Relaxed structures: amorphous Ti64Y21N15

A learned potential made each cell by melting and quenching, and DFT then relaxed it at 0 K.

A cell of the glass, with its volume free (15 N, 64 Ti and 21 Y atoms), relaxed in r2SCAN:
100
Lattice="12.2509 0 0 0 12.2509 0 0 0 12.2509" pbc="T T T"
Ti 1.397 4.015 0.109
Ti 6.249 10.245 0.217
Ti 9.143 10.559 0.329
N 2.534 7.659 0.364
Ti 6.229 4.092 0.547
Ti 8.68 5.288 0.622
Ti 10.819 8.214 0.632
Ti 3.559 5.764 0.711
Ti 1.168 1.189 0.801
Ti 10.883 3.483 0.774
Ti 4.346 8.338 1.003
N 6.845 2.249 1.053
Ti 7.555 0.401 1.223
Ti 10.288 0.779 1.289
Y 7.716 8.171 1.687
Y 3.864 11.244 1.75
Ti 11.19 5.886 1.877
Ti 3.196 3.209 1.961
N 5.632 9.472 2.027
Ti 8.374 3.195 2.227
Y 1.745 7.479 2.557
Ti 1.263 4.467 2.773
Ti 0.193 11.163 2.819
Ti 12.114 1.984 2.924
Y 5.705 5.585 2.978
Y 5.59 2.016 3.102
N 10.946 0.29 3.202
Ti 9.738 10.883 3.203
Ti 10.74 8.265 3.346
Y 6.661 11.016 3.527
Ti 8.634 6.005 3.615
N 7.08 7.273 3.768
Ti 5.454 8.45 3.863
Y 2.406 0.737 3.962
Y 9.143 1.442 4.187
Y 10.807 4.208 4.537
Y 2.6 9.622 4.632
Ti 3.471 5.152 4.702
Ti 8.258 8.67 4.672
N 0.929 11.192 4.72
Ti 7.232 3.724 5.118
Ti 11.711 0.279 5.168
Ti 1.593 3.235 5.417
Ti 11.788 9.643 5.541
Y 0.645 6.554 5.571
Ti 6.912 6.499 5.745
Ti 9.971 7.161 5.919
Ti 4.625 11.448 5.92
Ti 6.928 0.731 5.981
Ti 4.402 2.238 6.053
Ti 9.13 10.879 6.101
N 3.364 3.997 6.329
Ti 4.193 7.48 6.308
N 10.856 5.412 6.56
Ti 1.728 11.611 6.627
Ti 6.423 9.329 6.735
N 11.637 8.047 6.837
Ti 5.3 4.676 6.876
N 5.291 0.784 7.098
Ti 8.922 4.831 7.067
Ti 12.113 4.085 7.413
Ti 2.799 5.732 7.502
Y 9.369 1.454 7.629
Ti 0.475 1.506 7.689
Ti 11.423 11.458 7.677
Ti 10.384 9.15 7.95
Ti 2.622 3.171 8.042
Ti 3.84 9.967 8.079
Ti 8.295 7.552 8.155
Y 1.128 8.74 8.278
Ti 6.128 11.508 8.287
Ti 11.132 6.548 8.358
Ti 3.804 0.703 8.524
Ti 5.575 6.708 8.542
Y 6.356 2.283 8.709
Ti 8.53 10.543 8.946
N 0.805 3.11 9.008
Ti 1.722 11.617 9.458
Ti 1.122 5.036 9.695
Ti 6.359 9.063 9.761
N 5.495 0.4 9.9
Y 7.915 4.926 9.917
N 2.66 9.912 9.905
Y 10.965 2.985 9.977
Y 4.168 4.419 10.309
Y 3.386 7.77 10.388
Ti 1.765 2.104 10.453
Ti 11.356 8.618 10.47
Ti 4.35 11.027 10.541
Y 10.985 11.894 10.69
Ti 7.392 12.12 10.725
Ti 8.743 8.234 10.883
Ti 10.634 5.908 11.186
N 9.597 4.122 11.426
Ti 6.096 6.71 11.548
Y 4.913 1.47 11.896
Ti 8.45 2.458 11.879
N 8.993 0.33 12.014
Ti 0.821 6.753 11.984
Y 1.526 9.835 12.14

A cell of the glass, with its volume free (15 N, 64 Ti and 21 Y atoms), relaxed in r2SCAN:
100
Lattice="12.2806 0 0 0 12.2806 0 0 0 12.2806" pbc="T T T"
Ti 5.317 4.605 0.035
Ti 11.445 0.738 0.235
N 3.935 10.582 0.184
N 11.63 10.994 0.247
Ti 6.329 7.301 0.32
N 10.913 6.176 0.502
Ti 10.692 3.814 0.577
Y 11.485 8.634 0.676
Ti 8.569 1.163 0.924
Ti 0.515 5.581 0.935
Y 3.626 0.484 1.149
Ti 3.491 6.471 1.117
Ti 0.948 2.411 1.34
Y 6.074 10.417 1.26
Ti 3.096 3.753 1.61
Ti 6.03 2.814 1.968
Y 2.802 9.475 1.994
Ti 0.39 11.385 1.955
Ti 7.316 5.382 2.095
Ti 8.129 7.958 2.102
Y 9.695 10.903 2.141
Ti 10.159 5.954 2.348
Ti 11.063 1.25 2.756
N 8.954 0.79 2.851
Ti 8.78 2.997 3.033
Ti 5.332 7.597 3.019
Ti 11.718 3.954 3.202
Ti 4.784 4.867 3.156
Ti 6.951 0.691 3.322
Y 1.896 6.486 3.598
Ti 1.695 0.771 3.905
Ti 4.218 2.073 3.868
Ti 1.948 3.496 4.098
N 10.244 2.672 4.355
Y 10.863 8.124 4.497
Y 4.469 11.3 4.601
Y 7.38 9.664 4.666
Ti 9.449 0.527 4.831
Ti 6.598 3.038 4.798
Ti 11.908 11.445 4.814
N 5.671 1.096 4.933
Ti 10.008 4.718 4.914
Y 7.291 6.207 4.95
Ti 11.845 2.089 5.314
N 0.829 0.47 5.788
Ti 0.469 4.642 5.813
Y 1.644 8.827 5.822
Ti 7.137 0.227 6.04
Ti 4.896 8.041 5.992
Y 4.007 4.929 6.319
Ti 1.903 2.13 6.529
Ti 4.675 1.772 6.614
Ti 9.653 10.49 6.568
Y 9.083 2.816 6.738
N 5.882 6.52 6.885
Y 2.382 11.634 7.279
Ti 7.342 7.97 7.539
Ti 7.001 4.952 7.605
Y 10.266 6.185 7.591
Y 11.835 0.234 7.81
Y 5.601 10.685 7.879
Ti 11.964 3.368 8.274
Y 1.342 6.102 8.341
Ti 9.004 0.382 8.415
Ti 6.41 1.319 8.436
N 1.384 1.651 8.418
N 10.196 10.978 8.491
Y 11.679 9.193 8.623
N 3.546 5.145 8.732
Ti 4.971 6.576 8.7
Ti 2.391 3.458 8.928
Y 3.063 8.978 8.946
Ti 8.392 10.15 9.078
Ti 3.668 1.062 9.335
N 11.639 5.065 9.31
N 3.547 11.288 9.322
Ti 5.073 3.76 9.36
Ti 7.804 2.82 9.639
Ti 8.971 7.651 9.822
Ti 9.816 4.525 10.111
Ti 6.403 8.687 10.149
Ti 7.104 5.56 10.206
Ti 0.808 1.584 10.299
Ti 10.021 1.845 10.706
Ti 10.479 11.185 10.731
Ti 7.72 12.125 10.744
Ti 3.224 5.572 10.811
Ti 11.494 6.505 10.802
Ti 4.851 11.113 10.8
N 6.419 3.764 10.875
Ti 0.55 4.109 10.902
Y 1.687 10.974 11.281
N 8.009 1.743 11.399
Ti 5.871 1.831 11.423
Ti 3.027 2.798 11.437
Ti 1.693 7.644 11.602
Ti 4.133 8.467 11.626
Ti 8.424 9.361 11.867
Ti 8.016 3.684 12.203
Ti 8.981 6.45 12.211

A cell of the glass, with its volume free (15 N, 64 Ti and 21 Y atoms), relaxed in r2SCAN:
100
Lattice="12.2558 0 0 0 12.2558 0 0 0 12.2558" pbc="T T T"
Ti 8.723 2.895 0.073
Ti 4.913 9.743 0.078
Y 11.909 3.024 0.182
N 3.414 4.62 0.158
Ti 3.978 6.569 0.223
Ti 0.11 6.936 0.271
Ti 7.693 9.461 0.649
Ti 1.135 0.079 0.661
Ti 11.742 9.987 0.655
Y 7.649 5.732 0.903
Ti 4.989 4.017 1.23
Ti 4.598 0.915 1.421
N 7.18 3.427 1.422
N 1.386 10.365 1.381
Ti 5.604 7.845 2.026
Y 2.071 8.161 1.959
Ti 3.251 10.921 2.069
Y 9.422 11.681 2.054
Ti 6.713 1.598 2.324
Y 1.747 4.772 2.305
N 0.092 6.872 2.277
Ti 11.005 8.418 2.257
Y 10.627 5.373 2.527
Ti 6.148 10.518 2.549
Ti 2.321 1.332 2.678
Ti 8.848 2.905 2.881
Y 11.699 1.806 3.23
Ti 0.665 10.88 3.209
Ti 4.242 5.828 3.323
Ti 6.595 4.349 3.359
Y 8.302 8.25 3.567
Ti 4.384 2.736 3.803
N 2.438 6.562 3.808
N 10.228 3.653 4.073
Ti 5.261 0.16 4.171
Ti 0.436 7.109 4.316
Y 3.677 8.447 4.557
Ti 10.868 9.647 4.778
Ti 2.833 11.87 4.77
Ti 8.683 4.815 4.996
Ti 6.219 6.772 5.046
Ti 6.937 2.198 5.055
Ti 1.861 2.441 5.166
Y 8.423 11.766 5.151
Ti 11.7 4.478 5.251
N 12.132 2.288 5.495
N 8.108 6.859 5.586
Ti 10.025 2.328 5.678
Ti 1.15 9.486 5.676
Ti 5.345 4.33 5.763
Y 2.485 5.368 5.865
N 11.774 8.233 5.906
Ti 10.064 7.052 5.982
Y 0.141 12.213 6.052
Y 5.014 10.377 6.578
Ti 4.543 1.308 6.654
Y 7.89 8.861 6.993
Ti 0.131 6.687 7.24
Ti 12.129 2.909 7.407
Ti 7.452 5.671 7.361
Ti 10.018 4.615 7.526
Ti 8.03 2.7 7.559
N 10.127 2.507 7.698
Ti 11.238 9.179 7.701
Ti 6.905 0.099 7.823
Y 4.874 6.837 7.835
Ti 2.2 8.351 7.825
N 4.866 12.059 8.133
Y 10.07 0.203 8.192
Ti 5.642 3.642 8.334
Y 2.53 11.319 8.616
Y 2.683 3.105 8.653
Ti 9.973 7.002 9.022
Ti 2.438 6.061 9.13
N 6.26 5.436 9.228
Ti 12.109 4.956 9.431
N 10.035 4.957 9.542
Ti 4.933 1.248 9.593
Ti 10.146 2.864 9.739
N 10.717 8.83 9.697
Ti 5.352 10.7 9.688
Ti 7.982 4.534 9.869
Ti 0.349 7.773 9.87
Ti 7.667 1.651 10.03
Y 8.63 10.172 9.961
Y 0.557 1.172 10.124
Ti 3.441 8.313 10.246
Ti 11.717 10.472 10.365
Y 6.667 7.463 10.498
Ti 4.789 4.813 10.604
N 3.638 10.296 10.616
Ti 9.902 0.419 11.371
Ti 1.783 5.078 11.384
Ti 10.263 5.319 11.497
Ti 3.622 12.15 11.465
Ti 10.087 8.125 11.675
Ti 1.97 10.005 11.727
Ti 6.02 2.493 11.886
Ti 6.658 12.079 11.944
Ti 2.977 2.66 12.057

A cell of the glass, with its volume free (15 N, 64 Ti and 21 Y atoms), relaxed in r2SCAN:
100
Lattice="12.2374 0 0 0 12.2374 0 0 0 12.2374" pbc="T T T"
Ti 6.371 9.771 0.11
Ti 2.021 1.419 0.185
N 12.196 1.344 0.409
Ti 2.166 4.003 0.363
Ti 10.173 1.058 0.517
Ti 0.665 9.091 0.909
Ti 4.03 5.644 0.994
Ti 3.623 8.645 1.044
N 10.887 8.846 1.034
Ti 8.922 8.63 1.074
Ti 7.624 1.785 1.158
Ti 0.374 11.794 1.336
Ti 4.709 3.054 1.485
Ti 8.359 11.392 1.696
Ti 0.077 5.017 1.818
Y 6.199 7.173 2.123
Ti 0.214 2.192 2.274
Ti 7.403 4.13 2.289
Ti 9.079 6.027 2.306
Ti 10.084 3.535 2.406
Ti 11.268 7.5 2.502
Ti 2.587 10.712 2.466
Ti 2.065 6.866 2.599
Y 5.486 11.149 2.696
Ti 2.958 1.203 2.806
Ti 10.741 10.271 2.8
Ti 2.318 3.962 3.116
Ti 9.676 1.063 3.34
Ti 5.882 1.82 3.526
N 9.063 11.331 3.673
Ti 0.849 9.028 3.757
N 1.514 2.176 3.933
Y 7.993 9.159 3.929
Y 4.997 4.68 4.298
Y 0.629 0.032 4.708
Ti 0.211 6.479 4.691
Y 4.201 8.275 4.654
N 11.699 10.143 4.742
Ti 7.96 2.928 4.752
N 6.266 10.527 4.91
Ti 0.297 3.48 4.955
Ti 10.581 8.333 5.037
Ti 7.578 12.176 4.969
Y 9.895 5.135 5.247
Ti 10.032 10.991 5.415
Y 4.419 11.751 5.489
Ti 2.297 5.591 5.664
Y 2.862 2.349 5.947
Ti 6.026 2.354 6.263
Y 7.205 6.292 6.32
Y 10.133 1.652 6.459
N 1.286 3.897 6.662
Y 0.649 9.399 6.668
N 8.712 11.799 6.76
N 5.661 7.837 7.022
Y 7.26 9.842 7.009
Ti 4.445 6.211 7.23
Ti 0.003 5.372 7.317
Y 3.995 9.358 7.586
Ti 8.179 3.464 7.856
Ti 7.664 0.694 8.109
Ti 0.271 2.696 8.179
Ti 2.649 4.33 8.157
Y 9.911 7.468 8.2
Ti 1.999 7.017 8.257
Y 4.662 0.963 8.624
Ti 5.485 3.956 8.62
N 1.97 9.102 8.613
Y 10.145 11.189 8.633
Y 1.843 11.653 8.742
Ti 6.064 7.779 9.034
N 11.681 6.33 9.195
Ti 10.462 4.515 9.265
Ti 7.594 5.342 9.719
Ti 9.73 1.806 9.829
Ti 5.771 10.414 9.816
Ti 1.983 2.393 10.038
Ti 0.846 5.109 10.03
Ti 3.814 5.957 10.015
Y 0.247 8.952 10.053
Ti 3.359 8.717 10.284
Ti 7.102 2.467 10.388
Ti 8.202 9.034 10.464
N 10.144 0.026 10.847
Ti 12.136 0.249 10.925
Ti 4.248 3.451 11.03
Ti 8.095 11.929 11.069
Ti 5.461 7.347 11.585
Ti 11.92 3.207 11.745
Y 10.924 6.661 11.656
N 0.354 10.649 11.756
Ti 2.416 10.923 11.896
Y 5.057 0.463 12.016
Ti 9.094 3.863 11.973
Ti 6.379 4.587 12.043
N 0.513 5.168 12.038
Ti 8.014 6.576 11.98
Ti 10.467 10.465 11.997
Ti 1.837 6.793 12.083
N 8.403 10.203 12.166

A cell of the glass, with its volume free (15 N, 64 Ti and 21 Y atoms), relaxed in r2SCAN:
100
Lattice="12.2751 0 0 0 12.2751 0 0 0 12.2751" pbc="T T T"
Y 0.578 5.023 0.01
N 2.509 9.865 0.045
Ti 0.96 11.237 0.045
Ti 6.941 10.723 0.161
N 10.553 5.363 0.487
N 8.769 11.631 0.509
Y 2.067 1.786 0.803
Ti 10.584 0.234 1.028
Ti 10.521 3.362 1.128
N 2.46 4.056 1.3
Ti 8.688 5.537 1.346
Ti 1.659 8.433 1.284
Ti 7.562 2.905 1.362
Ti 5.902 6.102 1.4
Ti 11.721 9.956 1.543
Ti 5.027 0.303 1.917
Ti 2.885 5.872 1.909
Ti 9.356 10.125 1.883
Ti 2.897 10.675 2.037
Ti 7.772 0.157 2.128
Y 11.078 7.252 2.161
Y 4.661 3.444 2.275
Ti 7.589 7.933 2.408
N 9.071 3.907 2.455
Ti 5.523 9.865 2.61
Ti 9.545 2.086 3.211
Ti 3.74 8.045 3.194
Ti 12.257 11.979 3.159
N 4.258 11.458 3.34
Ti 1.606 3.742 3.401
Ti 1.275 9.243 3.886
Ti 7.712 4.328 3.96
Y 10.757 4.688 4.037
Ti 7.787 10.155 3.997
Ti 1.156 6.484 4.132
Ti 5.916 6.514 4.106
Y 2.895 1.061 4.204
Ti 7.119 1.677 4.185
Ti 3.455 5.475 4.543
Ti 5.778 11.804 4.642
Ti 9.44 0.058 4.701
Y 10.943 9.644 4.861
Ti 3.524 10.345 4.887
N 11.455 12.01 5.028
Ti 11.826 1.878 5.145
Y 8.642 7.231 5.194
N 1.443 2.628 5.332
Ti 5.272 3.38 5.286
Ti 5.682 8.961 5.287
N 7.228 3.136 5.628
Ti 1.078 11.493 5.738
Ti 3.082 7.853 5.805
Ti 9.185 2.67 6.024
N 11.001 3.626 6.12
Ti 0.641 4.395 6.119
Ti 3.012 3.411 6.342
Ti 12.127 6.984 6.515
Ti 4.938 5.857 6.619
Ti 7.249 4.797 6.882
Ti 10.041 5.242 7.005
Ti 1.071 9.129 6.989
Y 7.693 10.826 6.959
Ti 11.221 12.202 7.031
Y 4.111 0.509 7.24
Ti 6.783 1.902 7.213
Ti 1.242 1.673 7.28
Ti 6.835 7.69 7.559
N 0.3 5.307 7.838
Ti 11.262 3.132 8.122
N 3.007 2.505 8.198
Y 10.34 8.809 8.224
Y 2.456 6.428 8.301
Ti 4.744 3.645 8.428
Y 4.207 9.476 8.392
Y 9.258 0.737 8.839
Ti 8.401 3.578 8.817
Ti 1.517 3.838 8.91
N 10.072 4.719 8.943
Y 1.336 11.382 9.059
N 3.754 11.73 9.338
Ti 11.584 6.042 9.365
Ti 8.689 6.367 9.384
Ti 5.939 6.211 9.559
Y 6.101 11.94 9.725
Ti 3.22 1.479 9.933
Ti 7.153 8.862 9.857
Ti 6.213 2.56 10.139
Y 12.116 1.644 10.695
Y 0.99 8.366 10.749
Ti 10.022 4.284 10.952
N 1.855 0.335 11.142
Y 9.963 10.409 11.111
Ti 3.534 11.39 11.386
Y 3.858 4.533 11.473
Ti 7.204 4.728 11.485
Ti 10.318 7.031 11.593
Ti 8.405 1.167 11.727
Ti 7.553 7.59 11.975
Y 4.411 8.419 12.046
Ti 5.69 1.287 12.164

A cell of the glass, with its volume free (15 N, 64 Ti and 21 Y atoms), relaxed in r2SCAN:
100
Lattice="12.3032 0 0 0 12.3032 0 0 0 12.3032" pbc="T T T"
Ti 6.797 9.927 0.333
Ti 1.801 0.279 0.53
Ti 11.3 0.913 0.543
Ti 4.194 11.282 0.729
Y 4.271 8.159 0.802
Y 0.09 8.177 1.18
Ti 12.03 3.799 1.3
N 12.077 5.915 1.276
N 2.193 10.626 1.387
Y 7.409 0.534 1.462
Ti 9.51 2.817 1.642
N 9.692 0.663 1.708
Y 9.736 10.497 1.71
Ti 2.779 3.739 1.863
Y 6.587 4.253 1.877
N 7.464 10.503 2.239
Ti 0.396 11.192 2.316
Ti 1.171 1.582 2.775
Y 10.187 5.962 2.803
Ti 5.501 10.507 2.795
N 1.003 3.593 2.985
Ti 0.989 5.596 2.971
Y 4.74 1.494 3.085
Y 7.37 8.271 3.151
Ti 2.98 11.044 3.225
Ti 10.628 0.741 3.442
Y 4.258 6.247 3.43
Ti 11.441 3.344 3.951
Y 7.809 11.558 4.411
Y 1.03 8.492 4.488
Ti 1.042 12.058 4.728
Ti 1.808 3.565 4.895
Ti 4.479 8.891 5.019
Y 8.56 2.401 5.095
Y 10.805 10.549 5.126
Ti 4.78 3.875 5.177
Y 7.518 5.477 5.224
N 9.694 0.376 5.254
Ti 3.217 1.352 5.465
Ti 4.778 11.421 5.54
Ti 12.078 5.423 5.579
Ti 11.403 1.308 6.059
Y 2.602 6.467 6.242
N 0.312 7.112 6.445
Y 10.216 7.54 6.416
Ti 2.372 10.558 6.548
Ti 5.763 1.56 6.592
Y 7.279 9.211 6.652
Ti 5.394 6.681 6.867
Ti 9.176 12.156 7.164
Ti 3.478 3.36 7.344
Ti 0.545 8.738 7.612
Ti 2.079 0.869 7.721
Y 9.955 4.299 7.726
Ti 0.675 3.285 7.778
Ti 12.04 11.579 7.762
Ti 4.387 8.983 7.853
N 0.069 1.344 8.016
Ti 6.045 4.298 8.062
Ti 4.34 11.777 8.231
N 6.195 8.016 8.317
Ti 6.811 11.874 8.34
Ti 0.451 6.124 8.377
Ti 7.576 6.521 8.44
Ti 7.81 2.182 8.534
Ti 10.043 9.679 8.819
Ti 10.536 1.463 8.87
Ti 3.364 5.641 8.932
N 12.061 10.006 9.075
N 4.357 3.874 9.191
Ti 1.783 10.656 9.219
Ti 5.21 2.012 9.446
Ti 9.932 6.887 9.542
Ti 2.525 8.046 9.753
Ti 7.222 9.153 9.771
Ti 2.651 3.192 10.045
Ti 5.23 7.227 9.985
Ti 0.56 1.106 10.101
Ti 12.097 4.209 10.158
Ti 12.181 8.27 10.25
Ti 8.178 4.599 10.254
Ti 3.229 0.289 10.597
Ti 4.569 9.964 10.648
Y 8.841 11.967 10.723
N 10.917 0.844 10.847
Ti 11.717 11.052 10.817
N 1.364 11.725 10.98
Ti 4.925 4.516 11.094
Ti 5.91 0.005 11.158
Ti 10.234 2.852 11.306
N 5.95 8.537 11.345
Ti 9.833 8.873 11.425
Ti 7.097 2.561 11.506
Ti 1.995 10.008 11.826
Ti 10.858 5.855 11.949
Y 1.883 5.776 11.976
Ti 1.309 2.783 12.069
N 3.2 3.754 12.057
Y 7.52 6.935 12.145
Ti 4.324 2.049 12.274
